Relaxed structures from a DFT study of an interstitial O2 molecule in amorphous Ga-Zn oxide (Ga:Zn = 1:2)

They can include metastable forms and reference structures, such as a clean host or a free molecule. Learned potentials proposed many of the starting structures, and made any amorphous part.

A periodic cell (Ga24O86Zn48, net moment 2 μB), relaxed in r2SCAN:
158
Lattice="12.5613 0 0 0 12.5613 0 0 0 12.5613" pbc="T T T"
Zn 10.782 8.994 0.032
O 4.691 2.685 0.12
Zn 0.389 3.98 0.064
O 3.321 5.879 0.339
Ga 6.95 11.014 0.266
O 5.399 11.982 0.306
Zn 6.364 3.631 0.549
O 2.277 12.104 0.453
O 6.519 9.253 0.568
O 7.492 1.827 0.714
O 2.939 9.372 0.65
O 11.404 10.884 0.744
Ga 8.937 6.333 0.92
O 10.469 7.316 1.025
O 0.65 7.724 0.981
O 9.102 4.455 1.227
O 2.924 5.304 1.323
Zn 4.718 9.02 1.263
O 8.294 11.622 1.342
Zn 3.263 2.665 1.426
Zn 0.719 11.589 1.578
Zn 3.949 11.942 1.569
Zn 10.813 3.695 1.722
O 12.343 4.99 1.779
Ga 10.022 11.406 1.895
Ga 11.966 6.806 1.976
O 4.698 7.365 2.142
Zn 1.774 8.861 2.117
O 6.391 4.536 2.206
Ga 7.933 0.886 2.253
Zn 6.251 6.467 2.271
O 9.919 0.664 2.405
O 0.384 0.764 2.512
O 8.109 6.776 2.503
O 3.583 0.962 2.72
O 4.419 10.412 2.707
Ga 8.1 4.267 2.828
O 2.149 3.103 3.033
O 6.522 0.036 3.137
O 1.265 10.636 3.174
Ga 11.363 1.198 3.409
O 7.957 2.476 3.39
Zn 0.465 4.176 3.411
O 10.4 10.463 3.418
Ga 1.894 1.276 3.465
O 11.373 3.037 3.544
O 12.046 7.321 3.711
Ga 5.858 10.982 3.736
Zn 3.886 7.258 3.826
O 2.156 8.087 3.858
Zn 4.987 0.894 4.094
O 9.146 4.895 4.218
O 7.05 9.704 4.209
Zn 12.169 10.986 4.233
Zn 3.007 10.346 4.258
Zn 3.07 4.171 4.367
Zn 8.7 6.772 4.377
O 4.399 5.486 4.458
Zn 8.907 10.255 4.627
O 1.367 5.14 4.759
Ga 1 6.944 4.872
O 11.428 0.231 4.972
O 4.582 11.64 4.96
Zn 10.288 3.651 5.136
O 6.853 6.799 5.139
O 1.689 0.973 5.238
Ga 7.504 2.579 5.192
Zn 11.279 8.426 5.166
O 4.574 8.559 5.246
O 9.352 8.404 5.414
Ga 6.379 8.534 5.444
O 5.958 1.68 5.485
Ga 5.697 5.491 5.708
O 12.257 9.953 5.841
O 9.122 2.274 5.954
O 8.453 11.552 5.951
Zn 9.674 0.406 6.071
O 6.844 4.118 6.127
O 3.383 3.42 6.203
O 12.107 6.995 6.277
O 2.193 7.164 6.431
O 2.69 10.246 6.361
Zn 12.509 0.68 6.595
Ga 2.517 1.847 6.629
Ga 3.414 8.509 6.668
O 11.203 4.101 6.809
Zn 5.142 2.596 6.905
Zn 2.841 5.297 6.867
Zn 4.271 11.596 6.853
Ga 0.959 10.307 7.106
Ga 10.942 5.878 7.194
O 9.134 6.301 7.151
Ga 8.786 8.133 7.199
O 7.035 8.759 7.18
O 4.763 5.73 7.345
O 3.838 0.87 7.446
Zn 7.33 11.286 7.44
O 10.79 0.967 7.636
Zn 7.924 4.857 7.601
O 1.055 2.015 7.713
O 0.591 11.892 7.938
Zn 0.724 7.102 7.975
Zn 10.13 2.75 8.116
Zn 0.28 3.743 8.077
O 1.511 5.212 8.272
O 4.195 8.426 8.289
O 5.619 11.469 8.275
O 1.066 9.007 8.442
Zn 5.965 7.724 8.614
O 5.478 3.092 8.688
O 8.558 3.565 8.8
O 9.45 8.747 8.777
O 8.698 11.573 8.835
Zn 10.656 12.135 8.818
O 11.567 6.39 8.851
Ga 5.107 4.859 8.969
Zn 1.381 0.657 9.189
O 6.741 5.831 9.237
Zn 4.671 0.763 9.252
O 11.564 3.313 9.477
Zn 2.909 8.891 9.642
Zn 7.142 2.698 9.708
Zn 12.46 9.566 9.859
Zn 10.277 7.462 9.994
Ga 9.013 10.13 10.031
Zn 5.631 10.446 9.984
Zn 2.115 5.579 10.1
O 10.868 10.807 10.144
O 2.999 1.263 10.243
O 6.444 8.665 10.194
Zn 8.057 0.201 10.322
O 6.282 1.068 10.329
O 3.829 4.737 10.261
Zn 11.34 4.998 10.342
O 3.737 10.457 10.462
O 2.108 7.463 10.61
Ga 7.881 5.42 10.719
O 0.172 0.693 10.828
Zn 11.284 1.97 10.845
O 9.648 5.819 10.834
O 9.433 1.377 10.859
O 7.432 11.034 11.028
Zn 3.522 3.025 11.074
O 11.765 8.198 11.09
O 0.928 10.44 11.234
O 7.367 3.804 11.41
O 0.472 5.458 11.354
O 9.092 8.951 11.517
Zn 11.991 11.637 11.562
Ga 0.699 7.315 11.75
Ga 7.316 8.351 11.746
Zn 1.796 1.049 11.881
Ga 2.608 10.569 11.889
Zn 5.865 1.151 12.239
Zn 8.982 2.71 12.223
O 7.517 6.569 12.241
O 1.963 2.88 12.491
O 11.151 3.048 12.498

A periodic cell (Ga24O86Zn48, net moment 2 μB), relaxed in HSE06:
158
Lattice="12.5613 0 0 0 12.5613 0 0 0 12.5613" pbc="T T T"
Zn 10.777 8.989 0.025
O 4.703 2.695 0.127
Zn 0.39 3.982 0.059
O 3.417 5.865 0.309
Ga 6.951 11.014 0.276
O 5.412 11.994 0.326
O 2.275 12.102 0.447
Zn 6.38 3.634 0.551
O 6.514 9.259 0.567
O 7.507 1.829 0.72
O 2.942 9.386 0.665
O 11.397 10.894 0.745
Ga 8.925 6.365 0.969
O 10.475 7.316 1.027
O 0.649 7.718 0.971
O 9.106 4.498 1.262
O 2.947 5.368 1.284
Zn 4.718 9.013 1.279
O 8.3 11.627 1.339
Zn 3.267 2.65 1.427
Zn 0.724 11.596 1.583
Zn 3.947 11.934 1.57
Zn 10.812 3.724 1.71
O 12.35 4.995 1.77
Ga 10.023 11.409 1.899
Ga 11.971 6.808 1.972
Zn 1.77 8.851 2.117
O 6.416 4.556 2.201
O 4.705 7.366 2.163
Ga 7.933 0.876 2.255
Zn 6.263 6.477 2.302
O 9.918 0.662 2.412
O 0.389 0.768 2.518
O 8.104 6.878 2.514
O 3.583 0.962 2.72
O 4.421 10.414 2.717
Ga 8.101 4.236 2.835
O 2.157 3.102 3.032
O 6.534 0.018 3.144
O 1.262 10.634 3.172
Ga 11.366 1.204 3.401
O 7.935 2.464 3.394
Zn 0.471 4.167 3.393
O 10.391 10.474 3.423
Ga 1.899 1.281 3.465
O 11.371 3.039 3.53
O 12.05 7.323 3.703
Ga 5.856 10.973 3.745
Zn 3.885 7.252 3.84
O 2.153 8.078 3.856
Zn 5.001 0.878 4.092
O 9.128 4.898 4.212
O 7.04 9.704 4.238
Zn 12.165 10.985 4.236
Zn 3.003 10.345 4.26
Zn 3.057 4.175 4.38
Zn 8.684 6.775 4.378
O 4.397 5.477 4.468
Zn 8.901 10.249 4.64
O 1.357 5.141 4.742
Ga 0.998 6.938 4.862
O 11.44 0.241 4.961
O 4.587 11.637 4.965
Zn 10.284 3.654 5.121
O 6.838 6.791 5.134
O 1.701 0.983 5.232
Ga 7.498 2.577 5.2
Zn 11.281 8.425 5.166
O 4.573 8.55 5.261
O 9.355 8.402 5.429
O 5.95 1.694 5.483
Ga 6.373 8.521 5.453
Ga 5.694 5.482 5.713
O 12.265 9.951 5.84
O 9.126 2.27 5.925
Zn 9.687 0.41 6.046
O 8.459 11.559 5.958
O 6.845 4.118 6.127
O 3.37 3.422 6.209
O 12.104 6.986 6.261
O 2.191 7.16 6.422
O 2.693 10.235 6.362
Zn 12.512 0.67 6.6
Ga 2.512 1.848 6.629
Ga 3.408 8.502 6.67
O 11.199 4.109 6.795
Zn 5.127 2.603 6.901
Zn 2.848 5.304 6.881
Zn 4.262 11.606 6.856
Ga 0.965 10.303 7.103
Ga 10.94 5.88 7.184
O 9.135 6.298 7.156
Ga 8.781 8.124 7.203
O 7.028 8.719 7.184
O 3.835 0.881 7.444
O 4.771 5.712 7.353
Zn 7.329 11.316 7.443
O 10.791 0.953 7.627
Zn 7.929 4.85 7.609
O 1.055 2.019 7.708
O 0.631 11.893 7.92
Zn 0.72 7.106 7.953
Zn 10.143 2.744 8.098
Zn 0.279 3.747 8.063
O 1.508 5.217 8.271
O 4.18 8.399 8.29
O 5.614 11.468 8.275
O 1.061 9.008 8.436
Zn 5.959 7.719 8.626
O 5.473 3.086 8.688
O 8.549 3.517 8.761
O 11.572 6.396 8.831
O 9.44 8.749 8.775
Zn 10.604 12.147 8.828
O 8.678 11.564 8.851
Ga 5.108 4.849 8.976
Zn 1.377 0.665 9.186
Zn 4.671 0.782 9.252
O 6.733 5.814 9.261
O 11.565 3.316 9.465
Zn 2.91 8.881 9.646
Zn 7.135 2.711 9.71
Zn 12.466 9.568 9.862
Zn 10.28 7.463 9.975
Ga 9.014 10.123 10.034
Zn 5.622 10.44 9.986
Zn 2.115 5.589 10.093
O 10.863 10.804 10.133
O 3.001 1.271 10.244
O 6.433 8.657 10.206
Zn 8.041 0.188 10.339
O 6.286 1.076 10.337
O 3.82 4.729 10.251
Zn 11.339 5.005 10.319
O 3.731 10.443 10.477
O 2.101 7.463 10.621
Ga 7.877 5.432 10.742
O 0.172 0.693 10.827
O 9.458 1.333 10.848
Zn 11.295 1.982 10.84
O 9.638 5.817 10.768
O 7.426 11.022 11.041
Zn 3.521 3.028 11.089
O 11.762 8.195 11.083
O 0.922 10.44 11.241
O 0.465 5.455 11.348
O 7.396 3.803 11.416
O 9.086 8.96 11.519
Zn 11.979 11.633 11.55
Ga 0.686 7.306 11.744
Ga 7.316 8.361 11.752
Zn 1.797 1.044 11.871
Ga 2.598 10.561 11.895
Zn 5.866 1.157 12.247
Zn 8.992 2.67 12.199
O 7.541 6.584 12.25
O 1.964 2.872 12.5
O 11.136 3.051 12.495

A periodic cell (Ga24O86Zn48, charge -1, net moment 1 μB), relaxed in r2SCAN:
158
Lattice="12.5613 0 0 0 12.5613 0 0 0 12.5613" pbc="T T T"
O 4.723 2.599 0.111
Ga 7.02 11.001 0.244
Zn 1.012 4.461 0.308
O 5.411 11.886 0.286
Zn 6.399 3.534 0.506
O 3.131 9.24 0.486
O 2.271 12.028 0.461
O 7.505 1.722 0.635
O 6.663 9.227 0.576
O 11.444 10.88 0.769
O 0.692 7.668 0.858
Ga 8.841 6.489 1.052
O 10.41 7.454 1.093
O 2.561 5.585 1.2
Zn 4.888 9.127 1.246
O 9.156 4.678 1.331
O 8.345 11.58 1.34
Zn 3.283 2.747 1.503
Zn 10.863 3.79 1.504
Zn 0.703 11.571 1.632
Zn 3.961 11.963 1.567
O 3.577 4.871 1.661
Zn 2.464 7.862 1.688
O 12.351 5.054 1.758
Ga 11.968 6.893 1.925
Ga 10.067 11.409 1.93
O 6.411 4.483 2.141
O 4.55 7.447 2.122
Ga 7.953 0.886 2.24
Zn 6.002 6.322 2.177
O 9.881 0.656 2.428
O 0.279 0.866 2.373
O 7.851 6.911 2.531
O 3.575 0.961 2.699
O 4.45 10.42 2.691
Ga 8.12 4.283 2.814
O 6.521 0.058 3.087
O 2.052 2.969 3.127
Ga 11.328 1.309 3.353
O 7.958 2.497 3.356
Zn 0.453 4.12 3.413
O 1.437 11.345 3.435
Ga 1.827 1.013 3.459
O 11.29 3.145 3.467
O 10.479 10.509 3.472
O 12.072 7.406 3.654
O 2.214 8.149 3.692
Ga 5.873 11.017 3.737
Zn 3.945 7.274 3.941
Zn 4.974 0.921 4.058
Zn 2.953 10.272 4.128
O 7.069 9.735 4.205
Zn 3.082 4.153 4.263
O 9.031 4.957 4.273
Zn 8.589 6.835 4.341
Zn 12.214 11.207 4.322
O 4.443 5.482 4.462
O 1.419 5.227 4.634
Zn 8.931 10.313 4.624
Ga 1.03 7.021 4.762
O 4.628 11.682 4.946
O 11.397 0.387 4.96
Zn 10.263 3.712 5.095
Zn 11.287 8.507 5.096
Ga 7.501 2.627 5.169
O 1.611 1.02 5.278
O 6.852 6.854 5.304
O 4.599 8.608 5.252
O 5.938 1.755 5.424
O 9.353 8.438 5.38
Ga 6.399 8.606 5.474
Ga 5.7 5.506 5.763
O 12.297 10.003 5.799
O 9.115 2.327 5.934
O 8.412 11.627 5.899
Zn 9.671 0.449 6.086
O 3.376 3.468 6.159
O 6.842 4.137 6.165
O 12.116 7.051 6.213
O 2.212 7.226 6.334
O 2.706 10.274 6.321
Zn 12.506 0.735 6.635
Ga 2.492 1.905 6.603
Ga 3.419 8.568 6.66
O 11.211 4.148 6.765
Zn 2.831 5.332 6.767
Zn 4.233 11.64 6.807
Zn 5.118 2.606 6.882
Ga 10.967 5.93 7.145
Ga 0.986 10.373 7.074
O 9.152 6.341 7.173
Ga 8.801 8.169 7.163
O 7.062 8.867 7.206
O 3.833 0.923 7.408
O 4.743 5.782 7.374
Zn 7.291 11.248 7.382
O 10.792 1.003 7.632
Zn 7.95 4.893 7.612
O 1.086 2.087 7.76
Zn 0.735 7.156 7.903
O 0.711 11.957 7.911
Zn 10.14 2.795 8.073
Zn 0.286 3.805 8.061
O 1.536 5.27 8.204
O 4.199 8.466 8.273
O 5.581 11.49 8.251
O 1.053 9.056 8.403
Zn 5.951 7.71 8.593
O 5.44 3.123 8.664
O 9.52 8.786 8.712
O 8.548 3.551 8.777
O 11.621 6.397 8.808
O 8.639 11.543 8.771
Ga 5.096 4.883 8.983
Zn 10.435 12.481 9.104
Zn 1.421 0.693 9.201
Zn 4.619 0.705 9.226
O 6.748 5.824 9.258
O 11.573 3.331 9.451
Zn 7.092 2.713 9.643
Zn 2.88 8.959 9.595
Zn 12.407 9.66 9.78
Zn 10.281 7.455 9.903
Zn 5.59 10.434 9.95
Zn 2.148 5.605 10.027
Ga 9.063 10.152 9.967
Zn 7.913 0.16 10.207
O 6.36 8.645 10.192
O 10.859 10.89 10.15
O 6.232 1.085 10.293
O 3.019 1.259 10.278
O 3.837 4.751 10.299
Zn 11.366 4.997 10.346
O 3.689 10.544 10.391
O 2.12 7.485 10.525
O 9.539 1.143 10.561
Ga 7.921 5.383 10.742
O 9.668 5.823 10.717
O 0.22 0.694 10.859
Zn 11.406 2.038 10.872
O 11.729 8.24 11.014
O 7.413 11.006 10.994
Zn 3.559 3.02 11.106
O 0.92 10.365 11.239
O 0.496 5.481 11.302
O 7.417 3.74 11.381
O 9.098 8.953 11.429
Ga 0.671 7.365 11.608
Zn 12.036 11.633 11.576
Ga 7.336 8.346 11.676
Zn 1.826 1.048 11.947
Ga 2.612 10.518 11.88
Zn 8.946 2.43 12.044
Zn 5.805 1.062 12.209
O 7.544 6.578 12.217
O 10.766 2.872 12.449
O 2.011 2.887 12.507
Zn 10.763 9.035 12.531

A periodic cell (Ga24O86Zn48, charge -1, net moment 1 μB), relaxed in HSE06:
158
Lattice="12.5613 0 0 0 12.5613 0 0 0 12.5613" pbc="T T T"
O 4.738 2.602 0.101
Zn 1.019 4.462 0.286
Ga 7.002 11.009 0.275
O 5.393 11.887 0.337
Zn 6.407 3.537 0.505
O 2.261 12.034 0.463
O 7.506 1.73 0.637
O 6.641 9.239 0.599
O 3.138 9.294 0.558
O 0.721 7.646 0.842
O 11.418 10.894 0.752
Ga 8.893 6.509 1.037
O 2.609 5.59 1.124
O 10.456 7.465 1.076
O 9.194 4.704 1.319
Zn 4.887 9.184 1.342
O 8.354 11.612 1.309
Zn 3.314 2.772 1.475
Zn 10.879 3.789 1.498
O 3.623 4.901 1.561
Zn 2.525 7.776 1.611
Zn 0.703 11.549 1.632
Zn 3.93 11.96 1.608
O 12.366 5.06 1.742
Ga 11.998 6.904 1.921
Ga 10.055 11.414 1.921
O 6.457 4.542 2.103
Zn 6.098 6.398 2.108
O 4.583 7.449 2.12
Ga 7.963 0.898 2.239
O 9.895 0.656 2.433
O 0.317 0.85 2.421
O 7.919 6.97 2.506
O 3.568 0.974 2.72
Ga 8.146 4.292 2.781
O 4.4 10.459 2.815
O 6.54 0.046 3.061
O 2.084 3.04 3.088
O 7.974 2.52 3.336
Ga 1.845 1.167 3.447
Ga 11.342 1.291 3.363
Zn 0.446 4.141 3.395
O 1.295 11.112 3.39
O 11.312 3.126 3.465
O 10.425 10.502 3.457
O 12.087 7.396 3.655
O 2.232 8.04 3.655
Ga 5.886 11.034 3.8
Zn 3.99 7.212 3.934
Zn 2.756 10.005 3.962
Zn 5.021 0.92 4.055
O 9.05 4.957 4.243
O 7.061 9.706 4.179
Zn 3.065 4.144 4.343
Zn 8.591 6.831 4.333
Zn 12.149 11.157 4.324
O 4.441 5.444 4.513
Zn 8.902 10.3 4.632
O 1.391 5.199 4.652
Ga 1.023 6.981 4.772
O 11.389 0.37 4.964
Ga 7.502 2.72 5.149
Zn 10.265 3.701 5.082
Zn 11.283 8.482 5.108
O 4.941 11.809 5.13
O 1.624 1.041 5.244
O 6.837 6.854 5.242
O 4.596 8.571 5.243
O 5.846 2.035 5.289
O 9.352 8.433 5.391
Ga 6.392 8.596 5.457
Ga 5.728 5.504 5.778
O 12.253 9.989 5.837
O 9.098 2.322 5.901
O 8.395 11.614 5.919
Zn 9.645 0.451 6.065
O 3.318 3.478 6.221
O 6.925 4.21 6.191
O 12.115 7.026 6.207
O 2.206 7.225 6.325
O 2.695 10.258 6.266
Zn 12.481 0.711 6.638
Ga 2.463 1.894 6.613
Ga 3.416 8.566 6.639
O 11.205 4.147 6.762
Zn 2.86 5.356 6.823
Zn 4.168 11.623 6.826
Zn 5.072 2.585 6.893
Ga 10.96 5.922 7.144
Ga 0.989 10.361 7.052
O 9.16 6.351 7.181
Ga 8.79 8.168 7.16
O 7.044 8.828 7.193
O 3.82 0.935 7.407
O 4.774 5.792 7.395
Zn 7.241 11.281 7.387
O 10.765 0.982 7.626
O 1.049 2.074 7.748
Zn 7.975 4.903 7.676
Zn 0.726 7.157 7.894
O 0.76 11.954 7.874
Zn 10.158 2.788 8.067
Zn 0.292 3.81 8.058
O 1.533 5.284 8.225
O 4.176 8.47 8.256
O 5.54 11.496 8.295
O 1.056 9.058 8.394
O 5.473 3.13 8.646
Zn 5.934 7.725 8.594
O 9.495 8.775 8.715
O 8.572 3.524 8.79
O 11.614 6.395 8.798
O 8.593 11.525 8.796
Ga 5.123 4.877 8.991
Zn 10.375 12.479 9.102
Zn 1.408 0.695 9.195
Zn 4.622 0.662 9.234
O 6.759 5.819 9.29
O 11.582 3.33 9.453
Zn 2.874 8.959 9.59
Zn 7.1 2.718 9.656
Zn 12.418 9.663 9.781
Zn 10.28 7.451 9.893
Zn 2.168 5.621 10.039
Ga 9.063 10.138 9.961
Zn 5.576 10.427 9.987
O 10.853 10.882 10.126
O 6.331 8.627 10.213
Zn 7.893 0.133 10.25
O 6.232 1.093 10.311
O 3.019 1.252 10.267
O 3.845 4.737 10.283
Zn 11.361 5 10.331
O 3.674 10.525 10.422
O 2.125 7.494 10.55
O 9.529 1.122 10.572
O 9.665 5.829 10.72
Ga 7.92 5.401 10.774
O 0.216 0.692 10.851
Zn 11.398 2.037 10.869
O 11.724 8.241 11.002
O 7.368 10.991 11.025
Zn 3.569 3.007 11.095
O 0.492 5.482 11.291
O 0.913 10.359 11.255
O 7.433 3.752 11.388
O 9.079 8.973 11.436
Ga 0.654 7.359 11.597
Zn 12.02 11.631 11.558
Ga 7.318 8.373 11.693
Zn 1.825 1.044 11.932
Ga 2.6 10.512 11.904
Zn 8.951 2.422 12.044
Zn 5.808 1.05 12.228
O 7.561 6.607 12.234
O 10.773 2.833 12.468
O 2.019 2.883 12.501
Zn 10.761 9.053 12.517

A periodic cell (Ga24O86Zn48, charge -2), relaxed in r2SCAN:
158
Lattice="12.5613 0 0 0 12.5613 0 0 0 12.5613" pbc="T T T"
O 4.72 2.577 0.072
Ga 6.931 11.043 0.345
Zn 1.129 4.543 0.41
O 5.333 11.94 0.407
Zn 6.423 3.466 0.453
O 3.13 9.183 0.538
O 2.244 12 0.471
O 7.546 1.707 0.559
O 6.669 9.244 0.655
O 11.418 10.87 0.747
O 0.646 7.67 0.848
Ga 8.745 6.492 1.075
O 10.316 7.481 1.128
O 9.079 4.651 1.256
Zn 4.889 9.092 1.301
O 8.32 11.6 1.367
Zn 3.293 2.786 1.498
Zn 10.801 3.816 1.47
O 2.428 5.578 1.476
Zn 2.484 7.669 1.646
Zn 0.669 11.542 1.632
Zn 3.88 11.955 1.652
O 12.253 5.084 1.751
O 3.591 4.763 1.914
Ga 11.91 6.916 1.919
Ga 10.049 11.428 1.904
Ga 7.962 0.953 2.221
O 6.335 4.257 2.155
Zn 5.374 5.816 2.228
O 4.513 7.431 2.151
O 9.902 0.697 2.342
O 0.256 0.832 2.353
O 7.773 6.576 2.622
O 3.549 1 2.717
O 4.437 10.407 2.748
Ga 8.064 4.448 2.816
O 6.548 0.095 3.092
O 1.941 2.957 3.118
Ga 11.32 1.318 3.329
O 8.04 2.562 3.316
Ga 1.789 1.077 3.449
O 11.283 3.151 3.405
Zn 0.44 4.186 3.382
O 1.392 11.303 3.422
O 10.459 10.555 3.466
O 12.076 7.457 3.634
O 2.213 8.201 3.714
Ga 5.873 11.058 3.759
Zn 4.984 0.971 4.042
Zn 3.122 4.286 4.01
Zn 3.969 7.405 3.992
Zn 2.858 10.191 4.082
O 7.08 9.767 4.219
O 9.064 4.946 4.315
Zn 12.195 11.229 4.327
O 4.567 5.577 4.387
Zn 8.597 6.822 4.372
O 1.462 5.266 4.615
Zn 8.94 10.341 4.641
Ga 1.04 7.055 4.742
O 11.379 0.414 4.947
O 4.682 11.762 4.968
Ga 7.541 2.674 5.11
Zn 10.295 3.683 5.061
Zn 11.304 8.525 5.1
O 1.591 0.99 5.272
O 4.657 8.637 5.328
O 5.983 1.801 5.382
O 9.369 8.44 5.368
O 6.947 6.908 5.488
Ga 6.453 8.66 5.527
Ga 5.736 5.56 5.772
O 12.28 10.036 5.822
O 9.129 2.326 5.919
O 3.399 3.474 5.981
O 8.453 11.589 5.991
Zn 9.665 0.458 6.08
O 6.862 4.166 6.138
O 12.151 7.055 6.171
O 2.244 7.235 6.32
O 2.718 10.28 6.301
Ga 2.493 1.957 6.531
Zn 12.521 0.755 6.63
Zn 2.805 5.285 6.64
O 11.256 4.114 6.729
Ga 3.428 8.584 6.697
Zn 5.121 2.674 6.801
Zn 4.231 11.683 6.799
Ga 11.038 5.896 7.11
Ga 8.83 8.129 7.144
Ga 1.005 10.393 7.07
O 9.222 6.316 7.187
O 4.705 5.752 7.328
O 7.135 8.941 7.259
O 3.83 0.981 7.368
Zn 7.293 11.209 7.456
O 10.8 0.991 7.628
Zn 7.992 4.88 7.581
O 1.112 2.125 7.733
Zn 0.803 7.133 7.875
O 0.752 11.981 7.903
Zn 10.182 2.81 8.035
Zn 0.297 3.838 8.144
O 1.62 5.23 8.167
O 4.218 8.441 8.299
O 5.559 11.518 8.261
O 1.108 9.05 8.376
O 5.428 3.131 8.617
Zn 5.988 7.745 8.623
O 8.559 3.507 8.725
O 11.757 6.313 8.745
O 9.642 8.69 8.678
Ga 5.07 4.894 8.945
O 8.639 11.481 8.879
Zn 10.429 12.485 9.099
Zn 1.481 0.725 9.166
Zn 4.663 0.807 9.165
O 6.734 5.847 9.22
O 11.569 3.293 9.461
Zn 7.092 2.727 9.597
Zn 2.914 8.911 9.638
Zn 10.434 7.279 9.779
Zn 12.488 9.592 9.782
Ga 9.257 10.062 9.878
Zn 2.111 5.566 10.018
Zn 5.564 10.512 10.012
O 10.976 10.874 10.061
O 6.347 8.689 10.21
O 6.272 1.113 10.266
O 3.047 1.275 10.264
O 3.841 4.769 10.289
Zn 7.94 0.1 10.354
O 3.662 10.507 10.435
O 2.074 7.449 10.512
O 9.581 1.086 10.637
O 9.658 5.777 10.649
Ga 7.886 5.457 10.732
Zn 11.253 4.704 10.752
O 0.271 0.656 10.869
Zn 11.434 1.942 10.852
O 11.692 8.199 10.996
Zn 3.551 3.049 11.108
O 7.175 11.082 11.097
O 7.405 3.788 11.332
O 0.481 5.429 11.343
O 0.918 10.264 11.304
O 9.075 9.129 11.457
Ga 0.632 7.317 11.609
Zn 12.082 11.586 11.563
Ga 7.336 8.47 11.69
Ga 2.61 10.459 11.939
Zn 1.878 1.043 11.954
Zn 8.949 2.521 11.977
Zn 5.765 1.025 12.156
O 10.782 3.172 12.215
O 7.569 6.678 12.169
O 2.012 2.895 12.5
Zn 10.742 9.013 12.52

A periodic cell (Ga24O86Zn48, charge -2), relaxed in HSE06:
158
Lattice="12.5613 0 0 0 12.5613 0 0 0 12.5613" pbc="T T T"
O 4.726 2.575 0.066
Zn 6.429 3.455 0.445
Zn 1.136 4.546 0.399
Ga 6.913 11.055 0.382
O 2.234 11.999 0.47
O 5.323 11.954 0.454
O 7.55 1.705 0.556
O 3.135 9.204 0.567
O 6.664 9.255 0.671
O 11.404 10.885 0.739
O 0.65 7.661 0.839
Ga 8.757 6.511 1.075
O 10.329 7.49 1.127
O 9.098 4.675 1.251
Zn 4.889 9.106 1.344
O 2.465 5.571 1.436
O 8.326 11.617 1.358
Zn 3.304 2.798 1.485
Zn 10.806 3.824 1.47
Zn 2.497 7.653 1.625
Zn 0.662 11.539 1.633
O 12.261 5.089 1.744
Zn 3.855 11.952 1.675
O 3.584 4.777 1.899
Ga 11.919 6.92 1.915
Ga 10.044 11.437 1.901
O 6.357 4.281 2.127
Ga 7.966 0.961 2.221
Zn 5.361 5.811 2.216
O 4.517 7.434 2.161
O 9.909 0.701 2.343
O 0.271 0.828 2.381
O 7.796 6.587 2.617
O 3.541 1.006 2.731
Ga 8.074 4.462 2.796
O 4.417 10.421 2.8
O 6.567 0.083 3.09
O 1.951 2.984 3.102
Ga 11.324 1.313 3.333
O 8.038 2.577 3.299
Ga 1.793 1.135 3.448
O 11.291 3.142 3.403
Zn 0.434 4.189 3.372
O 1.335 11.218 3.406
O 10.434 10.563 3.46
O 12.079 7.451 3.63
O 2.212 8.152 3.706
Ga 5.877 11.061 3.783
Zn 5.008 0.964 4.034
Zn 3.115 4.291 4.035
Zn 3.977 7.383 4
Zn 2.781 10.104 4.03
O 7.073 9.758 4.222
O 9.06 4.939 4.304
Zn 12.167 11.213 4.332
O 4.579 5.559 4.393
Zn 8.59 6.813 4.375
O 1.45 5.258 4.609
Ga 1.032 7.035 4.742
Zn 8.927 10.336 4.65
O 11.378 0.412 4.946
O 4.794 11.806 5.032
Ga 7.543 2.715 5.093
Zn 10.291 3.676 5.053
Zn 11.304 8.516 5.101
O 1.597 1.003 5.258
O 5.956 1.903 5.329
O 4.66 8.614 5.337
O 9.371 8.436 5.371
O 6.945 6.911 5.486
Ga 6.45 8.655 5.528
Ga 5.745 5.559 5.776
O 12.272 10.028 5.833
O 9.119 2.321 5.892
O 3.375 3.481 5.996
O 8.456 11.58 6.013
Zn 9.656 0.462 6.07
O 6.889 4.193 6.142
O 12.151 7.041 6.158
O 2.245 7.229 6.313
O 2.719 10.267 6.282
Ga 2.483 1.957 6.532
Zn 12.515 0.748 6.633
O 11.253 4.116 6.723
Zn 2.819 5.29 6.672
Ga 3.425 8.577 6.692
Zn 5.104 2.674 6.8
Zn 4.209 11.685 6.808
Ga 11.036 5.892 7.101
Ga 8.827 8.12 7.134
Ga 1.012 10.387 7.058
O 9.227 6.314 7.181
O 4.717 5.743 7.332
O 7.136 8.928 7.257
O 3.829 0.996 7.364
Zn 7.284 11.206 7.471
O 10.79 0.981 7.627
Zn 8.003 4.875 7.598
O 1.103 2.125 7.726
Zn 0.8 7.133 7.859
O 0.788 11.98 7.876
Zn 10.196 2.808 8.034
Zn 0.294 3.842 8.141
O 1.619 5.234 8.18
O 4.21 8.428 8.292
O 5.544 11.522 8.277
O 1.117 9.05 8.364
O 5.442 3.139 8.608
Zn 5.989 7.759 8.635
O 8.565 3.484 8.713
O 11.761 6.313 8.724
O 9.647 8.671 8.663
Ga 5.082 4.893 8.949
O 8.62 11.457 8.911
Zn 10.389 12.488 9.098
Zn 1.473 0.732 9.161
Zn 4.669 0.797 9.164
O 6.733 5.85 9.237
O 11.574 3.291 9.465
Zn 7.093 2.737 9.602
Zn 2.92 8.904 9.637
Zn 10.445 7.262 9.766
Zn 12.511 9.582 9.785
Ga 9.3 10.04 9.854
Zn 2.122 5.579 10.024
Zn 5.549 10.514 10.033
O 10.997 10.869 10.026
O 6.336 8.693 10.225
O 6.28 1.119 10.271
O 3.05 1.273 10.256
O 3.845 4.764 10.28
Zn 7.93 0.075 10.387
O 2.07 7.455 10.527
O 3.647 10.495 10.454
O 9.58 1.067 10.643
O 9.654 5.769 10.629
Ga 7.884 5.476 10.747
Zn 11.244 4.688 10.764
O 0.268 0.655 10.865
Zn 11.429 1.94 10.852
O 11.689 8.195 10.988
Zn 3.556 3.045 11.107
O 7.122 11.094 11.139
O 7.418 3.802 11.331
O 0.476 5.431 11.34
O 0.913 10.255 11.318
O 9.071 9.164 11.45
Zn 12.077 11.579 11.545
Ga 0.621 7.31 11.606
Ga 7.335 8.507 11.697
Zn 1.88 1.04 11.941
Zn 8.95 2.516 11.97
Ga 2.6 10.453 11.953
Zn 5.761 1.015 12.159
O 10.782 3.164 12.22
O 7.597 6.713 12.166
O 2.017 2.89 12.498
Zn 10.738 9.018 12.512
